Relaxed structures: amorphous Fe62B22Ta8W8

A learned potential made each cell by melting and quenching, and DFT then relaxed it at 0 K.

A cell of the glass, with its volume free (22 B, 62 Fe, 8 Ta and 8 W atoms), relaxed in r2SCAN:
100
Lattice="10.4011 0 0 0 10.4011 0 0 0 10.4011" pbc="T T T"
Ta 2.508 2.58 0.18
Fe 4.499 6.469 0.519
Ta 1.573 10.042 0.495
Fe 7.244 3.721 0.6
W 8.062 7.998 0.619
B 0.856 6.191 0.683
Fe 9.577 2.769 0.826
Fe 4.068 0.637 0.892
Fe 9.276 5.429 0.909
Fe 6.521 1.23 1.047
Fe 4.863 3.685 1.029
W 9.351 0.278 1.124
Fe 2.523 5.002 1.184
Fe 5.681 8.939 1.2
Fe 6.662 5.967 1.633
Fe 10.295 8.017 1.563
B 7.448 9.862 1.855
Fe 0.826 3.71 2.149
Fe 1.871 1.336 2.264
Ta 2.283 7.298 2.407
B 3.022 3.426 2.49
B 8.707 6.699 2.548
Fe 3.461 9.576 2.542
Fe 8.711 4.191 2.73
Fe 4.345 5.248 2.746
Fe 4.454 1.959 2.788
Fe 0.251 5.861 2.875
Fe 4.876 7.605 2.982
Fe 0.899 9.758 3.031
Fe 6.326 3.617 3.091
Fe 7.613 1.666 3.168
Fe 10.051 1.768 3.219
Fe 5.817 10.21 3.193
Fe 7.32 8.125 3.28
Fe 8.808 10.007 3.529
Fe 2.209 4.846 3.914
Fe 1.954 2.528 4.124
Fe 6.322 5.827 4.175
Fe 10.032 8.077 4.201
Fe 8.92 6.039 4.547
Ta 3.384 0.599 4.637
B 7.963 4.209 4.564
Fe 2.19 8.621 4.75
Fe 3.754 6.448 4.842
Ta 4.343 3.642 4.897
W 10.325 3.73 4.937
B 7.197 9.691 4.919
Fe 5.977 1.148 5.164
Ta 0.506 0.34 5.43
Ta 5.038 8.728 5.423
Fe 8.453 1.307 5.503
W 0.987 6.332 5.491
B 8.862 9.525 5.599
Fe 7.57 7.558 5.701
Fe 6.796 3.387 5.892
B 7.515 5.396 5.915
B 2.858 7.576 6.346
Fe 2.156 2.648 6.41
Fe 5.58 5.943 6.538
Fe 4.347 1.374 6.881
Fe 9.717 7.977 6.856
Fe 2.77 9.726 6.901
B 0.77 4.362 6.971
Fe 9.289 5.305 6.968
Fe 7.301 9.494 7.017
Ta 2.931 5.202 7.122
B 6.024 7.866 7.297
Fe 9.914 2.687 7.37
Fe 5.062 3.713 7.415
B 1.042 1.166 7.495
Fe 6.943 1.435 7.478
B 7.101 4.735 7.501
Fe 9.303 0.214 7.676
B 0.803 5.93 7.774
Fe 4.146 7.38 7.904
Fe 7.594 6.7 8.028
Fe 1.527 7.999 7.959
Fe 5.127 9.81 7.972
B 0.992 10.026 8.223
B 3.38 2.778 8.278
B 1.61 2.593 8.384
B 6.84 3.321 8.496
B 8.379 8.58 8.642
Fe 2.848 0.742 8.767
Fe 8.535 4.358 9.032
W 9.849 6.806 9.305
Fe 0.275 1.381 9.438
Fe 8.201 1.949 9.439
W 5.255 2.029 9.395
Fe 3.754 4.504 9.442
Fe 5.968 5.14 9.356
Fe 6.077 7.9 9.426
W 0.656 4.347 9.506
Fe 2.31 6.36 9.536
Fe 10.039 9.223 9.536
Fe 7.362 10.154 9.611
W 3.528 8.679 9.954
B 5.328 10.158 9.964
B 7.702 5.953 10.075
B 1.261 7.875 10.362

A cell of the glass, with its volume free (22 B, 62 Fe, 8 Ta and 8 W atoms), relaxed in r2SCAN:
100
Lattice="10.3948 0 0 0 10.3948 0 0 0 10.3948" pbc="T T T"
Ta 3.207 8.72 0.234
Ta 7.8 9.626 0.184
Fe 2.767 2.875 0.344
Fe 0.182 10.047 0.274
B 5.64 0.729 0.411
Fe 9.946 5.219 0.493
Fe 6.13 5.334 0.46
Fe 8.877 1.633 0.803
Fe 5.395 2.901 0.869
B 8.024 5.552 1.304
B 9.776 3.357 1.352
Fe 9.229 7.785 1.363
Fe 3.8 0.925 1.472
Fe 3.999 4.75 1.455
Fe 0.968 1.684 1.625
Fe 5.545 9.358 1.561
B 1.959 10.153 1.597
B 0.597 6.374 1.739
Fe 2.581 6.683 1.915
Fe 4.798 7.044 1.939
Fe 7.129 7.277 2.146
Fe 7.696 3.489 2.184
Ta 1.382 4.182 2.2
B 3.49 2.96 2.415
Ta 6.812 1.103 2.464
B 7.647 9.313 2.507
Fe 9.561 10.337 2.466
W 0.847 8.404 2.659
Fe 3.493 9.059 2.881
Fe 6.352 5.059 3.111
W 9.34 5.673 3.116
Fe 9.635 2.476 3.288
B 1.251 6.159 3.512
Fe 1.634 0.326 3.572
Fe 5.208 2.997 3.618
B 5.748 6.863 3.698
Fe 4.246 0.811 3.832
Fe 8.698 8.227 3.914
Fe 6.054 8.887 3.93
Ta 3.473 5.17 4.037
Fe 2.452 2.476 4.172
Fe 8.229 0.157 4.397
Fe 2.464 7.695 4.6
Fe 7.42 2.452 4.821
W 0.739 4.304 4.85
Fe 7.317 6.621 4.998
Fe 0.057 7.067 5.046
Fe 10.39 9.564 5.14
Fe 8.636 4.374 5.229
Fe 6.095 0.44 5.375
Fe 4.731 7.019 5.398
Fe 3.865 9.439 5.386
B 7.395 9.049 5.531
W 10.031 1.71 5.588
Fe 1.978 0.455 5.841
Ta 5.92 4.564 5.878
Fe 4.036 1.676 6.236
B 1.631 2.517 6.152
Fe 1.884 6.156 6.341
Fe 3.018 3.989 6.364
B 10.001 5.558 6.381
Ta 8.702 7.687 6.841
B 3.407 7.867 6.815
Fe 1.148 8.502 6.922
Fe 5.782 8.643 6.895
Fe 6.327 2.253 6.981
B 5.429 0.385 7.38
Fe 0.578 3.904 7.427
Fe 8.253 5.134 7.447
Fe 4.141 5.83 7.408
B 4.63 3.344 7.47
W 7.81 10.364 7.454
W 0.451 0.63 7.918
Ta 8.681 2.633 7.855
W 3.289 9.877 7.924
Fe 6.255 6.541 7.962
Fe 2.508 2.188 8.088
B 2.228 5.241 8.207
Fe 0.134 6.273 8.26
B 4.403 7.898 8.51
Fe 2.371 7.322 8.554
B 7.35 8.453 8.606
Fe 6.263 4.086 8.676
Fe 9.624 8.881 8.798
Fe 4.684 1.734 8.994
B 9.575 4.562 8.977
B 1.393 9.223 9.038
B 1.883 3.794 9.096
Fe 3.944 4.151 9.225
Fe 5.526 9.809 9.227
B 9.11 0.741 9.284
Fe 7.036 1.659 9.616
W 8.289 6.623 9.631
Fe 0.294 2.718 9.829
Fe 2.235 0.688 9.982
Fe 4.059 6.345 9.967
Fe 5.928 7.702 10.112
Fe 8.153 3.823 10.27
Fe 1.857 5.42 10.326
Fe 0.717 7.536 10.318

A cell of the glass, with its volume free (22 B, 62 Fe, 8 Ta and 8 W atoms), relaxed in r2SCAN:
100
Lattice="10.4043 0 0 0 10.4043 0 0 0 10.4043" pbc="T T T"
Fe 10.181 0.688 0.028
Fe 6.655 5.566 0.111
Fe 2.18 0.742 0.285
Ta 6.092 2.833 0.393
Fe 8.825 6.413 0.574
Fe 3.321 2.766 0.73
Fe 8.938 2.553 1.135
Fe 5.133 7.426 1.092
W 6.081 9.986 1.101
B 7.894 4.4 1.154
B 4.275 0.904 1.259
B 8.453 10.328 1.306
W 1.966 4.885 1.468
Fe 0.765 7.382 1.52
Ta 3.281 9.126 1.548
W 4.561 5.025 1.822
Fe 0.992 2.383 1.919
Fe 9.888 4.683 1.875
Fe 8.501 8.262 2.008
B 3.177 6.849 2.058
Ta 0.2 9.939 2.256
Fe 6.983 6.073 2.403
Fe 7.5 1.407 2.569
B 9.078 6.476 2.609
B 6.352 8.181 2.584
Fe 5.148 2.199 2.747
Fe 7.159 3.726 2.93
Fe 2.796 0.938 2.998
Fe 2.989 3.336 3.316
Fe 7.468 9.695 3.396
Fe 9.519 2.627 3.686
Fe 4.841 7.209 3.745
Fe 2.389 8.667 3.841
Fe 4.941 9.887 3.849
B 1.213 2.372 3.92
Fe 2.71 5.973 3.871
B 8.935 0.692 3.958
Fe 0.886 4.443 3.987
Ta 0.308 7.216 4.007
Fe 8.989 5.061 4.12
W 4.982 4.482 4.317
Fe 7.79 7.316 4.29
Fe 0.644 0.468 4.54
B 7.011 5.322 4.453
Fe 6.783 0.974 5.02
B 2.395 1.91 5.089
Fe 4.521 2.062 5.079
Fe 3.148 0 5.357
Ta 9.029 9.38 5.418
Fe 7.021 3.415 5.501
B 9.259 3.608 5.649
B 3.926 5.926 5.636
Fe 6.42 8.878 5.688
Fe 2.603 4.115 5.758
Fe 8.887 1.531 5.917
Fe 0.631 2.636 5.935
Fe 5.955 6.275 5.951
W 3.929 8.175 6.116
Fe 1.238 8.904 6.138
Fe 1.897 6.446 6.19
Fe 9.79 7.063 6.231
Fe 8.189 5.354 6.304
B 1.608 0.802 6.355
B 7.76 7.394 6.455
B 7.36 0.114 6.81
Fe 4.628 3.979 6.895
Fe 4.992 10.394 6.886
Fe 3.318 1.915 7.161
Ta 0.11 4.775 7.338
Fe 6.367 1.963 7.707
Fe 8.558 3.081 7.652
Fe 4.012 6.213 7.786
Fe 6.147 7.71 7.788
B 2.511 7.841 7.907
Fe 8.538 8.756 7.862
Fe 2.301 10.096 8.042
Ta 6.553 4.76 8.142
Fe 8.797 0.6 8.199
W 0.672 1.681 8.18
B 1.841 6.224 8.242
Fe 0.44 7.758 8.209
Fe 8.592 6.502 8.534
B 0.054 9.841 8.575
W 2.446 4.162 8.697
Fe 6.577 9.98 8.738
B 4.42 2.871 8.857
B 2.78 1.973 9.153
Ta 4.313 8.791 9.188
B 9.237 2.286 9.421
B 5.243 6.657 9.446
Fe 4.585 0.87 9.492
Fe 8.797 4.331 9.715
Fe 4.546 4.754 9.761
Fe 0.432 5.809 9.845
Fe 7.025 7.935 10.032
Fe 1.406 8.941 10.079
Fe 7.648 1.055 10.156
Fe 0.62 3.251 10.183
W 2.888 6.728 10.191
Fe 9.288 8.837 10.191

A cell of the glass, with its volume free (22 B, 62 Fe, 8 Ta and 8 W atoms), relaxed in r2SCAN:
100
Lattice="10.3871 0 0 0 10.3871 0 0 0 10.3871" pbc="T T T"
B 7.232 2.066 0.033
Ta 0.298 9.801 0.07
Fe 5.452 0.439 0.152
Fe 3.115 4.163 0.269
Fe 8.547 6.189 0.416
Fe 3.246 9.266 0.435
Ta 7.984 8.845 0.603
Fe 9.374 2.207 0.736
B 5.129 4.937 0.664
Fe 6.277 6.706 0.764
Fe 3.932 6.902 1.023
Ta 5.196 2.689 1.335
B 2.749 2.245 1.375
Fe 10.329 7.287 1.553
Fe 5.54 8.971 1.603
Fe 7.423 0.754 1.727
B 7.557 2.931 1.652
Fe 1.745 5.549 1.751
Fe 1.187 3.4 2.018
W 9.232 4.495 2.028
Fe 1.591 8.984 2.102
Fe 1.041 1.078 2.232
Fe 3.511 0.432 2.326
B 3.716 8.554 2.314
B 5.533 0.574 2.414
Fe 6.655 4.821 2.376
Fe 4.141 5.002 2.5
Fe 8.035 7.178 2.685
W 9.315 9.716 2.927
Fe 8.975 2.125 3.176
Fe 3.417 2.713 3.352
W 5.408 7.091 3.438
Fe 6.392 2.246 3.519
Ta 2.362 7.124 3.501
Fe 6.538 9.585 3.612
Fe 0.326 5.452 3.813
B 7.18 5.963 4.233
Fe 10.277 7.846 4.223
Fe 3.736 9.271 4.249
Fe 1.386 9.968 4.163
Fe 8.431 4.314 4.312
B 10.1 0.884 4.36
B 2.82 1.068 4.39
Ta 0.897 2.991 4.511
Fe 2.944 4.738 4.544
B 9.014 6.303 4.735
Fe 7.825 0.656 4.809
Fe 7.722 8.008 4.915
Fe 5.042 0.758 5.032
B 7.566 2.742 5.026
Ta 5.629 4.359 5.031
B 5.485 8.452 5.202
Fe 3.847 6.948 5.425
Fe 1.446 6.3 5.847
B 3.029 0.208 5.884
Fe 1.114 1.014 5.99
Fe 9.289 2.162 6.001
Fe 3.19 2.525 5.979
W 9.588 9.73 5.957
Fe 9.996 4.695 6.094
Fe 7.724 5.809 6.237
Fe 1.65 8.743 6.192
B 1.929 4.227 6.398
B 7.973 3.775 6.46
Fe 6.609 2.055 6.639
W 6.797 9.487 6.708
Fe 5.691 6.869 6.779
Fe 9.6 7.257 6.784
Fe 3.848 4.929 6.956
W 4.147 9.05 6.973
B 4.893 3.134 7.091
B 8.257 0.763 7.178
Fe 0.766 2.911 7.536
Fe 4.707 1.05 7.738
Fe 6.411 4.51 7.734
Fe 3.036 6.932 7.697
B 1.068 7.418 7.785
Fe 2.295 0.783 7.948
B 0.115 8.966 7.896
Fe 1.078 5.383 7.997
Fe 8.973 5.085 8.232
Fe 10.164 0.835 8.278
Fe 3.05 3.185 8.398
W 8.419 2.67 8.533
Fe 8.596 9.345 8.511
Ta 7.38 6.98 8.645
Fe 1.972 9.04 8.742
Fe 6.901 0.606 8.797
B 3.918 9.912 9.032
Fe 5.483 2.853 9.154
Fe 4.811 5.899 9.194
B 3.782 8.012 9.235
Fe 5.718 8.755 9.235
Fe 9.962 7.394 9.298
B 8.547 0.638 10.044
Fe 3.346 1.288 10.081
Ta 0.156 4.526 10.104
W 1.871 6.929 10.084
Fe 1.166 2.106 10.159
Fe 7.17 4.345 10.25
